Relaxed structures from a DFT study of Mg on Si's site in SiC (P63mc)

They can include metastable forms and reference structures, such as a clean host or a free molecule. Learned potentials proposed many of the starting structures, and made any amorphous part.

A periodic cell (C200MgSi199, net moment 2 μB), relaxed in HSE06:
400
Lattice="15.3638 0 0 -7.6819 13.3055 0 0 0 20.1123" pbc="T T T"
Si -3.073 5.323 -0.002
Si -0.002 5.323 -0.001
Si 9.22 5.323 -0.001
Si -4.609 7.983 -0.002
Si -1.537 7.983 -0.002
Si -3.073 10.643 -0.001
C 3.072 0 1.884
C 6.146 0 1.884
C 9.22 -0.001 1.881
C 12.291 0 1.883
C 15.362 -0.001 1.881
C -1.538 2.662 1.883
C 1.535 2.661 1.884
C 4.609 2.661 1.882
C 7.683 2.661 1.884
C 10.756 2.662 1.883
C -3.073 5.323 1.885
C -0.001 5.323 1.885
C 3.072 5.323 1.884
C 6.146 5.323 1.884
C 9.219 5.323 1.885
C -4.609 7.983 1.885
C -1.537 7.983 1.885
C 1.535 7.984 1.883
C 4.609 7.985 1.881
C 7.683 7.984 1.883
C -6.146 10.643 1.883
C -3.073 10.643 1.885
C 0 10.643 1.883
C 3.073 10.645 1.883
C 6.145 10.645 1.883
Si -0.002 1.773 2.508
Si 3.073 1.775 2.508
Si 6.145 1.775 2.508
Si 9.22 1.773 2.508
Si 12.291 1.774 2.511
Si -1.537 4.435 2.512
Si 1.535 4.436 2.509
Si 4.609 4.435 2.508
Si 7.683 4.436 2.509
Si 10.755 4.435 2.512
Si -3.073 7.097 2.513
Si 0 7.097 2.512
Si 3.073 7.099 2.508
Si 6.145 7.099 2.508
Si 9.218 7.097 2.512
Si -4.61 9.757 2.512
Si -1.536 9.757 2.512
Si 1.537 9.758 2.511
Si 4.609 9.758 2.511
Si 7.681 9.758 2.511
Si -6.148 12.417 2.508
Si -3.073 12.417 2.509
Si 0.002 12.417 2.508
Si 3.073 12.418 2.511
Si 6.145 12.418 2.511
C -0.004 1.771 4.397
C 3.073 1.774 4.401
C 6.145 1.774 4.401
C 9.222 1.771 4.397
C 12.291 1.773 4.403
C -1.537 4.435 4.405
C 1.535 4.436 4.4
C 4.609 4.435 4.401
C 7.683 4.436 4.4
C 10.755 4.435 4.405
C -3.073 7.096 4.405
C 0 7.097 4.405
C 3.073 7.102 4.398
C 6.145 7.102 4.398
C 9.218 7.097 4.405
C -4.61 9.758 4.405
C -1.536 9.758 4.405
C 1.537 9.758 4.403
C 4.609 9.759 4.403
C 7.681 9.758 4.403
C -6.15 12.416 4.397
C -3.073 12.418 4.4
C 0.004 12.416 4.397
C 3.074 12.418 4.403
C 6.144 12.418 4.403
Si 9.22 -0.001 5.022
Si 12.291 0 5.025
Si 15.361 -0.001 5.022
Si 1.531 2.658 5.012
Si 4.609 2.661 5.021
Si 7.687 2.658 5.012
Si 10.756 2.66 5.023
Si 13.826 2.66 5.023
Si -3.073 5.322 5.026
Si 0 5.322 5.024
Si 3.073 5.329 5.012
Si 6.145 5.329 5.012
Si 9.218 5.322 5.024
Si -4.609 7.984 5.026
Si -1.536 7.984 5.026
Si 1.537 7.985 5.023
Si 4.609 7.986 5.022
Si 7.681 7.985 5.023
Si -3.073 10.645 5.024
Si 0.001 10.644 5.023
Si 3.073 10.645 5.025
Si 6.145 10.645 5.025
Si 9.217 10.644 5.023
Si -4.615 13.302 5.012
Si -1.531 13.302 5.012
C 9.221 -0.001 6.91
C 12.291 -0.001 6.911
C 15.361 -0.001 6.91
C 1.524 2.654 6.891
C 4.609 2.661 6.928
C 7.694 2.654 6.891
C 10.757 2.66 6.91
C 13.825 2.66 6.91
C -3.073 5.322 6.912
C 0 5.322 6.912
C 3.073 5.336 6.891
C 6.145 5.336 6.891
C 9.218 5.322 6.912
C -4.609 7.984 6.912
C -1.536 7.984 6.912
C 1.537 7.986 6.91
C 4.609 7.986 6.91
C 7.681 7.986 6.91
C -3.073 10.645 6.912
C 0.002 10.644 6.91
C 3.073 10.645 6.911
C 6.145 10.645 6.911
C 9.216 10.644 6.91
C -4.621 13.299 6.891
C -1.524 13.299 6.891
Si 1.534 0.886 7.532
Si 4.609 0.856 7.508
Si 7.684 0.886 7.532
Si 10.756 0.886 7.54
Si 13.826 0.886 7.54
Si -0.004 3.547 7.537
Si 9.222 3.547 7.537
Si 12.291 3.548 7.539
Si 3.045 3.564 7.508
Si 6.173 3.564 7.508
Si -1.537 6.209 7.541
Si 1.536 6.213 7.537
Si 4.609 6.212 7.532
Si 7.682 6.213 7.537
Si 10.755 6.209 7.541
Si -3.073 8.871 7.541
Si 0 8.871 7.539
Si 3.073 8.872 7.54
Si 6.145 8.872 7.54
Si 9.218 8.871 7.539
Si -4.612 11.529 7.537
Si -1.534 11.529 7.537
Si 1.538 11.531 7.54
Si 4.609 11.532 7.541
Si 7.68 11.531 7.54
C 4.609 0.663 9.344
C 2.878 3.661 9.344
C 6.34 3.661 9.344
C 1.531 0.884 9.429
C 7.687 0.884 9.429
C 10.757 0.885 9.433
C 13.825 0.885 9.433
C -0.024 3.549 9.431
C 9.242 3.549 9.431
C 12.291 3.55 9.432
C -1.538 6.21 9.433
C 1.524 6.229 9.431
C 4.609 6.216 9.429
C 7.694 6.229 9.431
C 10.756 6.21 9.433
C -3.073 8.869 9.433
C -0.001 8.87 9.432
C 3.073 8.874 9.433
C 6.145 8.874 9.433
C 9.219 8.87 9.432
C -4.62 11.511 9.431
C -1.525 11.511 9.431
C 1.54 11.531 9.433
C 4.609 11.532 9.433
C 7.678 11.531 9.433
Si 1.509 2.651 10.068
Mg 4.609 2.661 10.068
Si 7.709 2.651 10.068
Si 10.765 2.655 10.06
Si 13.817 2.655 10.06
Si -3.073 5.323 10.056
Si -0.003 5.324 10.057
Si 9.221 5.324 10.057
Si 3.068 5.352 10.068
Si 6.15 5.351 10.068
Si -4.609 7.983 10.056
Si -1.537 7.983 10.056
Si 1.537 7.996 10.06
Si 4.609 7.99 10.057
Si 7.681 7.996 10.06
Si -3.073 10.641 10.057
Si 0.011 10.639 10.06
Si 3.075 10.646 10.057
Si 6.143 10.646 10.057
Si 9.207 10.639 10.06
Si -4.632 13.287 10.068
Si -1.514 13.287 10.068
Si 1.542 13.303 10.057
Si 4.609 13.303 10.057
Si 7.676 13.302 10.057
C -0.001 0 11.943
C 3.071 0.003 11.949
C 6.147 0.003 11.949
C 9.219 0 11.943
C 12.291 0 11.943
C 1.537 2.659 11.949
C 7.681 2.659 11.949
C 10.756 2.659 11.944
C 13.826 2.659 11.944
C -3.073 5.322 11.941
C 0.001 5.322 11.942
C 3.075 5.323 11.949
C 6.143 5.323 11.949
C 9.217 5.322 11.942
C -4.61 7.984 11.941
C -1.536 7.984 11.941
C 1.537 7.985 11.944
C 4.609 7.984 11.943
C 7.681 7.985 11.944
C -3.073 10.646 11.942
C 0.002 10.645 11.944
C 3.073 10.645 11.943
C 6.145 10.645 11.943
C 9.216 10.645 11.944
C 4.609 2.662 12.118
Si 0.001 1.774 12.576
Si 3.087 1.783 12.602
Si 6.131 1.783 12.602
Si 9.217 1.774 12.576
Si 12.291 1.773 12.575
Si -1.536 4.435 12.571
Si 1.539 4.434 12.574
Si 4.609 4.419 12.602
Si 7.679 4.434 12.574
Si 10.754 4.435 12.571
Si -3.073 7.097 12.57
Si 0 7.096 12.571
Si 3.073 7.095 12.576
Si 6.145 7.095 12.576
Si 9.218 7.096 12.571
Si -4.609 9.758 12.571
Si -1.536 9.758 12.571
Si 1.537 9.758 12.575
Si 4.609 9.758 12.573
Si 7.681 9.758 12.575
Si -6.145 12.42 12.576
Si -3.073 12.422 12.574
Si -0.001 12.42 12.576
Si 3.073 12.419 12.573
Si 6.145 12.419 12.573
C -0.003 1.774 14.466
C 3.055 1.764 14.494
C 6.163 1.764 14.494
C 9.221 1.774 14.466
C 12.291 1.774 14.465
C -1.536 4.435 14.463
C 1.538 4.434 14.467
C 7.68 4.434 14.467
C 10.754 4.435 14.463
C 4.609 4.456 14.494
C -3.073 7.097 14.462
C 0 7.096 14.463
C 3.071 7.099 14.466
C 6.147 7.099 14.466
C 9.218 7.096 14.463
C -4.609 9.758 14.463
C -1.537 9.758 14.463
C 1.537 9.758 14.465
C 4.609 9.758 14.464
C 7.681 9.758 14.465
C -6.148 12.416 14.466
C -3.073 12.421 14.467
C 0.002 12.416 14.466
C 3.073 12.418 14.464
C 6.145 12.418 14.464
Si -0.001 0 15.086
Si 3.069 -0.001 15.095
Si 6.149 -0.001 15.095
Si 9.218 0 15.086
Si 12.291 0 15.085
Si -1.537 2.661 15.085
Si 1.533 2.659 15.095
Si 4.609 2.661 15.077
Si 7.685 2.659 15.095
Si 10.755 2.661 15.085
Si -3.073 5.322 15.083
Si 0.001 5.322 15.085
Si 3.073 5.327 15.096
Si 6.145 5.327 15.096
Si 9.217 5.322 15.085
Si -4.609 7.984 15.083
Si -1.537 7.984 15.083
Si 1.536 7.984 15.085
Si 4.609 7.984 15.086
Si 7.682 7.984 15.085
Si -6.146 10.644 15.085
Si -3.073 10.646 15.085
Si 0 10.644 15.085
Si 3.073 10.645 15.085
Si 6.145 10.645 15.085
C 0 0 16.971
C 9.218 0 16.971
C 12.291 0 16.97
C -1.537 2.662 16.971
C 1.532 2.663 16.979
C 4.609 2.661 16.972
C 7.686 2.663 16.979
C 10.755 2.662 16.971
C -3.073 5.323 16.969
C -0.001 5.323 16.971
C 3.069 5.325 16.979
C 6.149 5.325 16.979
C 9.219 5.323 16.971
C -4.609 7.983 16.969
C -1.537 7.983 16.969
C 1.535 7.984 16.971
C 4.609 7.984 16.971
C 7.683 7.984 16.971
C -6.145 10.644 16.971
C -3.073 10.643 16.971
C -0.001 10.644 16.971
C 3.073 10.645 16.97
C 6.145 10.645 16.97
C -4.61 13.301 16.979
C -1.536 13.301 16.979
Si 1.536 0.887 17.601
Si 4.609 0.888 17.6
Si 7.682 0.887 17.601
Si 10.755 0.888 17.598
Si 13.827 0.888 17.598
Si -0.002 3.55 17.602
Si 3.073 3.548 17.6
Si 6.145 3.548 17.6
Si 9.22 3.55 17.602
Si 12.291 3.549 17.598
Si -1.537 6.21 17.598
Si 1.534 6.21 17.602
Si 4.609 6.209 17.601
Si 7.684 6.21 17.602
Si 10.755 6.21 17.598
Si -3.073 8.87 17.598
Si -0.001 8.87 17.598
Si 3.072 8.87 17.598
Si 6.146 8.87 17.598
Si 9.219 8.87 17.598
Si -4.609 11.53 17.602
Si -1.537 11.53 17.602
Si 1.536 11.531 17.598
Si 4.609 11.532 17.598
Si 7.682 11.531 17.598
C 1.536 0.887 19.492
C 4.609 0.887 19.492
C 7.682 0.887 19.492
C 10.755 0.888 19.49
C 13.827 0.888 19.49
C -0.002 3.55 19.493
C 3.072 3.549 19.492
C 6.146 3.549 19.492
C 9.22 3.55 19.493
C 12.291 3.549 19.49
C -1.537 6.21 19.49
C 1.534 6.21 19.493
C 4.609 6.21 19.492
C 7.684 6.21 19.493
C 10.755 6.21 19.49
C -3.073 8.87 19.49
C -0.001 8.87 19.49
C 3.072 8.871 19.49
C 6.146 8.871 19.49
C 9.219 8.87 19.49
C -4.609 11.53 19.493
C -1.537 11.53 19.493
C 1.536 11.531 19.49
C 4.609 11.532 19.49
C 7.682 11.531 19.49
Si -0.001 0 20.109
Si 3.073 0 20.11
Si 6.145 0 20.11
Si 9.219 0 20.109
Si 12.291 0 20.11
Si -1.537 2.662 20.11
Si 1.536 2.662 20.11
Si 4.609 2.661 20.109
Si 7.682 2.662 20.11
Si 10.755 2.662 20.11
Si 3.072 5.323 20.11
Si 6.146 5.323 20.11
Si 1.535 7.984 20.11
Si 4.609 7.984 20.109
Si 7.683 7.984 20.11
Si -6.146 10.644 20.11
Si 0 10.644 20.11
Si 3.072 10.645 20.11
Si 6.146 10.645 20.11

A periodic cell (C200MgSi199, charge -1, net moment 1 μB), relaxed in HSE06:
400
Lattice="15.3638 0 0 -7.6819 13.3055 0 0 0 20.1123" pbc="T T T"
Si 0 0.001 -0.002
Si 3.073 0 -0.002
Si 6.146 0.001 -0.002
Si 9.219 0.001 -0.001
Si 12.29 0.001 -0.001
Si -1.537 2.662 0
Si 1.536 2.661 -0.001
Si 4.609 2.661 -0.001
Si 7.683 2.662 0
Si 10.755 2.662 -0.001
Si -3.073 5.322 -0.001
Si -0.001 5.322 -0.002
Si 6.146 5.322 -0.002
Si 9.218 5.322 -0.001
Si -4.609 7.982 0
Si -1.537 7.982 -0.002
Si 7.682 7.982 -0.002
Si -6.146 10.644 -0.002
Si -3.073 10.644 -0.002
C -0.001 0 1.883
C 3.073 0 1.882
C 6.146 0 1.883
C 9.219 0.001 1.883
C 12.29 0.001 1.883
C -1.538 2.662 1.885
C 1.536 2.662 1.884
C 4.609 2.662 1.884
C 7.683 2.662 1.885
C 10.755 2.662 1.885
C -3.073 5.322 1.885
C -0.001 5.323 1.883
C 3.073 5.323 1.881
C 6.146 5.323 1.883
C 9.218 5.322 1.885
C -4.609 7.982 1.885
C -1.536 7.982 1.883
C 1.536 7.983 1.883
C 4.609 7.983 1.883
C 7.681 7.982 1.883
C -6.146 10.644 1.884
C -3.072 10.644 1.884
C 0.001 10.644 1.881
C 3.073 10.644 1.883
C 6.144 10.644 1.881
Si -0.001 1.775 2.513
Si 3.073 1.773 2.514
Si 6.146 1.775 2.513
Si 9.218 1.774 2.515
Si 12.291 1.774 2.515
Si -1.536 4.435 2.515
Si 1.536 4.437 2.511
Si 4.609 4.437 2.511
Si 7.682 4.435 2.515
Si 10.755 4.435 2.515
Si -3.073 7.096 2.514
Si 0 7.096 2.513
Si 3.073 7.096 2.513
Si 6.145 7.096 2.513
Si 9.218 7.096 2.514
Si -4.609 9.757 2.512
Si -1.535 9.757 2.51
Si 1.537 9.757 2.513
Si 4.609 9.757 2.513
Si 7.68 9.757 2.51
Si -6.145 12.42 2.513
Si -3.074 12.42 2.513
Si 0.002 12.418 2.51
Si 3.073 12.418 2.513
Si 6.144 12.418 2.51
C -0.001 1.775 4.401
C 3.073 1.775 4.403
C 6.147 1.775 4.401
C 9.218 1.774 4.405
C 12.291 1.774 4.405
C -1.537 4.436 4.406
C 1.536 4.439 4.398
C 4.609 4.439 4.398
C 7.682 4.436 4.406
C 10.755 4.436 4.406
C -3.073 7.097 4.405
C 0 7.097 4.403
C 3.073 7.097 4.403
C 6.145 7.097 4.403
C 9.218 7.097 4.405
C -4.609 9.758 4.401
C -1.532 9.756 4.398
C 1.537 9.756 4.403
C 4.608 9.756 4.403
C 7.677 9.756 4.398
C -6.145 12.42 4.402
C -3.073 12.42 4.402
C 0.004 12.416 4.397
C 3.073 12.418 4.403
C 6.141 12.416 4.397
Si 3.073 0.003 5.037
Si 9.219 -0.001 5.027
Si 12.29 -0.001 5.027
Si -1.535 2.66 5.03
Si 1.536 2.665 5.023
Si 4.609 2.665 5.023
Si 7.68 2.66 5.03
Si 10.755 2.661 5.029
Si -3.072 5.323 5.029
Si 0.001 5.323 5.027
Si 3.073 5.322 5.027
Si 6.144 5.323 5.027
Si 9.218 5.323 5.029
Si -4.609 7.985 5.027
Si -1.535 7.984 5.025
Si 1.537 7.983 5.027
Si 4.608 7.983 5.027
Si 7.68 7.984 5.025
Si -3.067 10.645 5.015
Si 0.002 10.645 5.025
Si 3.073 10.644 5.026
Si 6.143 10.645 5.025
Si 9.213 10.645 5.015
Si -1.531 13.303 5.021
Si 7.677 13.303 5.021
C 3.073 0.007 6.929
C 9.221 -0.001 6.91
C 12.288 -0.001 6.91
C -1.536 2.661 6.914
C 1.536 2.671 6.894
C 4.61 2.672 6.894
C 7.682 2.661 6.914
C 10.755 2.662 6.914
C -3.073 5.324 6.914
C -0.001 5.325 6.911
C 3.073 5.323 6.911
C 6.146 5.325 6.911
C 9.218 5.324 6.914
C -4.609 7.986 6.913
C -1.535 7.984 6.91
C 1.537 7.983 6.912
C 4.608 7.983 6.912
C 7.68 7.984 6.91
C -3.061 10.64 6.893
C 0.003 10.643 6.91
C 3.073 10.643 6.911
C 6.142 10.643 6.91
C 9.207 10.64 6.893
C -1.524 13.299 6.892
C 7.669 13.299 6.892
Si 1.505 0.901 7.549
Si 4.64 0.901 7.549
Si 7.684 0.884 7.547
Si 10.755 0.886 7.543
Si 13.825 0.884 7.547
Si 0.003 3.549 7.546
Si 3.073 3.543 7.539
Si 6.142 3.549 7.546
Si 9.217 3.548 7.544
Si 12.292 3.548 7.544
Si -1.535 6.211 7.541
Si 1.537 6.208 7.542
Si 4.608 6.208 7.542
Si 7.68 6.211 7.541
Si 10.755 6.211 7.543
Si -3.07 8.873 7.538
Si 0.002 8.871 7.541
Si 3.073 8.87 7.542
Si 6.143 8.871 7.541
Si 9.215 8.873 7.538
Si -4.609 11.516 7.5
Si -1.533 11.537 7.536
Si 1.538 11.532 7.542
Si 4.608 11.532 7.542
Si 7.679 11.537 7.536
C -4.609 11.281 9.345
C 7.723 0.885 9.437
C 10.755 0.889 9.434
C 13.787 0.885 9.437
C 1.362 0.973 9.358
C 4.784 0.973 9.358
C 3.073 3.544 9.429
C -0.016 3.578 9.435
C 6.161 3.578 9.435
C 9.221 3.553 9.434
C 12.288 3.553 9.434
C -1.54 6.216 9.433
C 1.537 6.212 9.434
C 4.608 6.212 9.434
C 7.685 6.216 9.433
C 10.755 6.213 9.434
C -3.062 8.857 9.432
C 0.004 8.871 9.434
C 3.073 8.87 9.434
C 6.141 8.871 9.434
C 9.207 8.856 9.432
C -1.526 11.536 9.429
C 1.541 11.531 9.434
C 4.604 11.531 9.434
C 7.671 11.536 9.429
Mg 3.073 0.047 10.048
Si 6.163 0.025 10.044
Si 15.347 0.025 10.044
Si 1.518 2.654 10.042
Si 4.627 2.654 10.041
Si 9.231 0.002 10.057
Si 12.278 0.002 10.057
Si -1.538 2.662 10.051
Si 7.683 2.662 10.051
Si 10.755 2.662 10.054
Si -3.073 5.325 10.055
Si -0.003 5.331 10.057
Si 3.073 5.312 10.052
Si 6.149 5.331 10.057
Si 9.218 5.325 10.055
Si -4.609 7.986 10.056
Si -1.526 7.981 10.059
Si 1.539 7.982 10.055
Si 4.606 7.982 10.055
Si 7.672 7.981 10.059
Si -3.037 10.633 10.072
Si 0.005 10.648 10.055
Si 3.073 10.643 10.055
Si 6.14 10.648 10.055
Si 9.182 10.633 10.072
C 6.148 -0.001 11.943
C 15.361 -0.001 11.943
C -1.537 2.661 11.941
C 1.537 2.658 11.94
C 4.608 2.658 11.94
C 7.682 2.661 11.941
C 10.755 2.662 11.941
C -3.073 5.324 11.942
C 0 5.325 11.944
C 3.073 5.32 11.941
C 6.145 5.325 11.944
C 9.218 5.324 11.942
C -4.609 7.987 11.942
C -1.534 7.984 11.944
C 1.537 7.983 11.942
C 4.608 7.983 11.942
C 7.679 7.984 11.944
C 0.002 10.645 11.943
C 3.073 10.644 11.943
C 6.143 10.645 11.943
C 1.54 13.304 11.945
C 4.605 13.304 11.945
C -3.068 10.646 11.951
C 9.213 10.646 11.951
C -4.609 13.292 12.122
Si 0.005 1.77 12.567
Si 3.073 1.753 12.584
Si 6.14 1.771 12.567
Si 9.217 1.774 12.568
Si 12.292 1.774 12.568
Si -1.535 4.434 12.568
Si 1.537 4.426 12.566
Si 4.608 4.426 12.566
Si 7.68 4.434 12.568
Si 10.755 4.436 12.568
Si -3.072 7.098 12.569
Si 0.002 7.095 12.572
Si 3.073 7.092 12.568
Si 6.144 7.095 12.572
Si 9.218 7.098 12.569
Si -4.609 9.764 12.571
Si -1.535 9.76 12.575
Si 1.536 9.758 12.57
Si 4.609 9.758 12.57
Si 7.68 9.76 12.575
Si -6.136 12.431 12.594
Si -3.083 12.431 12.594
Si -0.004 12.423 12.569
Si 3.073 12.418 12.573
Si 6.149 12.423 12.569
C 0.001 1.773 14.466
C 3.073 1.792 14.487
C 6.145 1.773 14.466
C 9.218 1.774 14.463
C 12.291 1.774 14.463
C -1.537 4.435 14.462
C 1.535 4.437 14.463
C 4.61 4.437 14.463
C 7.682 4.435 14.462
C 10.755 4.436 14.461
C -3.073 7.097 14.463
C 0 7.096 14.464
C 3.073 7.096 14.462
C 6.145 7.096 14.464
C 9.218 7.097 14.463
C -4.609 9.761 14.467
C -1.534 9.755 14.467
C 1.537 9.757 14.463
C 4.608 9.757 14.463
C 7.679 9.755 14.467
C -6.166 12.407 14.493
C -3.052 12.407 14.493
C 0.004 12.418 14.465
C 3.073 12.418 14.466
C 6.141 12.418 14.465
Si 3.073 -0.001 15.068
Si 9.218 0 15.083
Si 12.291 0 15.083
Si -1.534 2.66 15.082
Si 1.537 2.663 15.089
Si 4.608 2.663 15.089
Si 7.679 2.66 15.082
Si 10.755 2.661 15.081
Si -3.073 5.322 15.081
Si 0.001 5.321 15.081
Si 3.073 5.32 15.08
Si 6.144 5.321 15.081
Si 9.218 5.322 15.081
Si -4.609 7.986 15.083
Si -1.535 7.983 15.084
Si 1.537 7.983 15.082
Si 4.608 7.983 15.082
Si 7.681 7.983 15.084
Si -3.068 10.645 15.093
Si 0.001 10.645 15.083
Si 3.073 10.644 15.083
Si 6.144 10.645 15.083
Si 9.213 10.645 15.093
Si -1.533 13.303 15.092
Si 7.678 13.303 15.092
C 3.073 0 16.969
C 6.15 0.002 16.979
C 9.219 0.001 16.971
C 12.29 0.001 16.971
C 15.359 0.002 16.979
C -1.538 2.662 16.971
C 1.533 2.663 16.976
C 4.612 2.663 16.976
C 7.683 2.662 16.971
C 10.755 2.662 16.969
C -3.073 5.322 16.969
C -0.001 5.322 16.97
C 3.073 5.322 16.969
C 6.146 5.322 16.97
C 9.218 5.322 16.969
C -4.609 7.982 16.971
C -1.537 7.982 16.971
C 1.536 7.983 16.97
C 4.609 7.983 16.97
C 7.682 7.982 16.971
C -3.072 10.64 16.979
C 0 10.644 16.971
C 3.073 10.644 16.97
C 6.145 10.644 16.971
C 9.218 10.64 16.979
Si 1.537 0.886 17.597
Si 4.608 0.886 17.597
Si 7.683 0.889 17.601
Si 10.755 0.888 17.597
Si 13.826 0.889 17.601
Si -0.001 3.548 17.6
Si 3.073 3.547 17.598
Si 6.146 3.548 17.6
Si 9.218 3.548 17.597
Si 12.291 3.548 17.597
Si -1.536 6.209 17.597
Si 1.536 6.208 17.596
Si 4.609 6.208 17.596
Si 7.682 6.209 17.597
Si 10.755 6.209 17.597
Si -3.073 8.869 17.601
Si 0 8.87 17.597
Si 3.073 8.87 17.597
Si 6.145 8.87 17.597
Si 9.218 8.869 17.601
Si -4.609 11.533 17.598
Si -1.537 11.532 17.6
Si 1.536 11.532 17.597
Si 4.609 11.532 17.597
Si 7.682 11.532 17.6
C 1.536 0.887 19.491
C 4.609 0.887 19.491
C 7.683 0.888 19.492
C 10.755 0.888 19.489
C 13.826 0.888 19.492
C -0.002 3.549 19.492
C 3.073 3.549 19.491
C 6.147 3.549 19.492
C 9.219 3.549 19.49
C 12.29 3.549 19.49
C -1.537 6.209 19.489
C 1.536 6.209 19.489
C 4.609 6.209 19.489
C 7.682 6.209 19.489
C 10.755 6.209 19.49
C -3.073 8.869 19.493
C 0 8.87 19.489
C 3.073 8.87 19.489
C 6.145 8.87 19.489
C 9.218 8.869 19.493
C -4.609 11.531 19.491
C -1.536 11.531 19.492
C 1.537 11.532 19.489
C 4.609 11.532 19.489
C 7.681 11.531 19.492
Si 3.073 5.322 20.109
Si 1.536 7.983 20.11
Si 4.609 7.983 20.11
Si 0 10.644 20.109
Si 3.073 10.645 20.11
Si 6.145 10.644 20.109
